Relaxed crystal structures

P8Te3 (R-3m), relaxed in r2SCAN+D4:
{"group": "R-3m", "cell": {"a": 3.587, "c": 61.521}, "sites": [["P", "6c", 0, 0, 0.1096], ["P", "6c", 0, 0, 0.1755], ["P", "6c", 0, 0, 0.364], ["P", "6c", 0, 0, 0.461], ["Te", "3a", 0, 0, 0], ["Te", "6c", 0, 0, 0.2757]]}

Sb8Se3 (R-3m), relaxed in rVV10:
{"group": "R-3m", "cell": {"a": 4.301, "c": 63.844}, "sites": [["Sb", "6c", 0, 0, 0.0896], ["Sb", "6c", 0, 0, 0.1791], ["Sb", "6c", 0, 0, 0.3617], ["Sb", "6c", 0, 0, 0.4478], ["Se", "3a", 0, 0, 0], ["Se", "6c", 0, 0, 0.2815]]}
